Relaxed structures: Cmcm ScSi(010) on Pnnm Zr2Se(100)

4 cells of ScSi(010) on 1 of Zr2Se(100), with [001] along [001]; the film is strained by −0.8% and −1.2% in the plane and +0.4% along its normal. The learned potential PET-MAD placed the film on the substrate, for up to three pairs of terminations. DFT then relaxed up to 6 Å on each side of the interface, with the rest of the substrate held and the rest of the film rigid, and the same atoms of each slab alone.

The interface (24 Sc, 12 Se, 24 Si and 24 Zr atoms), relaxed in r2SCAN+rVV10:
84
Lattice="3.618 0 0 0 15.8186 0 0 0 40.32" pbc="T T F"
Se 1.808 9.112 6.827
Se 1.808 5.479 7.627
Zr 3.617 10.943 7.698
Zr 3.617 7.495 8.183
Zr 3.613 14.637 8.615
Zr 1.808 1.27 8.971
Se 1.807 12.534 8.973
Zr 3.617 4 9.058
Zr 1.808 9.63 9.649
Zr 1.806 6.149 10.405
Se 1.808 3.28 10.97
Zr 3.614 11.91 11.016
Zr 1.809 14.559 11.051
Zr 0.001 1.218 11.496
Zr 3.614 8.29 11.883
Se 1.806 10.316 12.328
Zr 0 4.69 12.533
Se 0 14.555 13.108
Se 1.809 6.645 13.209
Zr 1.809 12.599 13.784
Se 0 2.423 13.921
Zr 1.809 0.384 14.348
Zr 1.808 9.079 14.763
Se 0 11.133 15.347
Zr 1.809 4.035 15.392
Zr 3.618 6.61 15.385
Zr 0 13.985 15.828
Zr 0 1.751 16.497
Zr 0 8.992 17.335
Zr 1.809 11.585 17.373
Se 0.001 4.644 17.475
Zr 1.809 15.239 17.942
Zr 1.81 6.639 18.449
Se 0 13.253 18.508
Zr 1.81 3.11 18.88
Se 0 1.088 18.961
Sc 0.002 8.944 20.642
Sc 0.002 4.999 20.861
Sc 0.002 12.947 21.092
Sc 0.002 1.084 21.387
Si 1.811 6.992 21.39
Si 1.811 10.919 21.511
Si 1.811 3.087 21.649
Si 1.811 14.887 21.703
Si 0.002 7.013 23.011
Si 0.002 10.898 23.123
Si 0.002 3.123 23.246
Si 0.002 14.85 23.28
Sc 1.811 8.95 23.688
Sc 1.811 5.093 23.768
Sc 1.811 12.859 23.795
Sc 1.811 1.073 23.862
Sc 0.002 3.041 25.956
Sc 0.002 6.996 25.956
Sc 0.002 10.95 25.956
Sc 0.002 14.905 25.956
Si 1.811 1.063 26.545
Si 1.811 5.018 26.545
Si 1.811 8.973 26.545
Si 1.811 12.927 26.545
Si 0.002 1.063 28.144
Si 0.002 5.018 28.144
Si 0.002 8.973 28.144
Si 0.002 12.927 28.144
Sc 1.811 3.041 28.734
Sc 1.811 6.996 28.734
Sc 1.811 10.95 28.734
Sc 1.811 14.905 28.734
Sc 3.615 1.064 30.882
Sc 3.615 5.019 30.882
Sc 3.615 8.973 30.882
Sc 3.615 12.928 30.882
Si 1.805 3.042 31.488
Si 1.805 6.996 31.488
Si 1.805 10.951 31.488
Si 1.805 14.906 31.488
Si 3.615 3.044 33.083
Si 3.615 6.999 33.083
Si 3.615 10.953 33.083
Si 3.615 14.908 33.083
Sc 1.805 1.068 33.549
Sc 1.805 5.022 33.549
Sc 1.805 8.977 33.549
Sc 1.805 12.932 33.549

The strained slab of Cmcm ScSi(010) alone (24 Sc and 24 Si atoms), relaxed in r2SCAN+rVV10:
48
Lattice="3.618 0 0 0 15.8186 0 0 0 25.6" pbc="T T F"
Sc 0.004 1.04 6.575
Sc 0.004 4.995 6.575
Sc 0.004 8.95 6.575
Sc 0.004 12.904 6.575
Si 1.812 3.018 6.999
Si 1.812 6.972 6.999
Si 1.812 10.927 6.999
Si 1.812 14.882 6.999
Si 0.004 3.017 8.641
Si 0.003 6.972 8.641
Si 0.004 10.927 8.641
Si 0.004 14.881 8.642
Sc 1.813 1.04 9.216
Sc 1.813 4.995 9.216
Sc 1.813 8.949 9.216
Sc 1.813 12.904 9.216
Sc 0.006 3.017 11.412
Sc 0.006 6.972 11.412
Sc 0.006 10.926 11.412
Sc 0.006 14.881 11.412
Si 1.815 1.039 12.001
Si 1.815 4.994 12.001
Si 1.815 8.949 12.001
Si 1.815 12.903 12.001
Si 0.006 1.039 13.6
Si 0.006 4.994 13.6
Si 0.006 8.949 13.6
Si 0.006 12.903 13.6
Sc 1.815 3.017 14.19
Sc 1.815 6.972 14.19
Sc 1.815 10.926 14.19
Sc 1.815 14.881 14.19
Sc 0.001 1.04 16.338
Sc 0.001 4.995 16.338
Sc 0.001 8.949 16.338
Sc 0.001 12.904 16.338
Si 1.809 3.018 16.945
Si 1.809 6.972 16.945
Si 1.809 10.927 16.945
Si 1.809 14.882 16.945
Si 0.001 3.02 18.539
Si 0.001 6.975 18.539
Si 0.001 10.929 18.539
Si 0.001 14.884 18.539
Sc 1.809 1.044 19.005
Sc 1.809 4.998 19.005
Sc 1.809 8.953 19.005
Sc 1.809 12.908 19.005
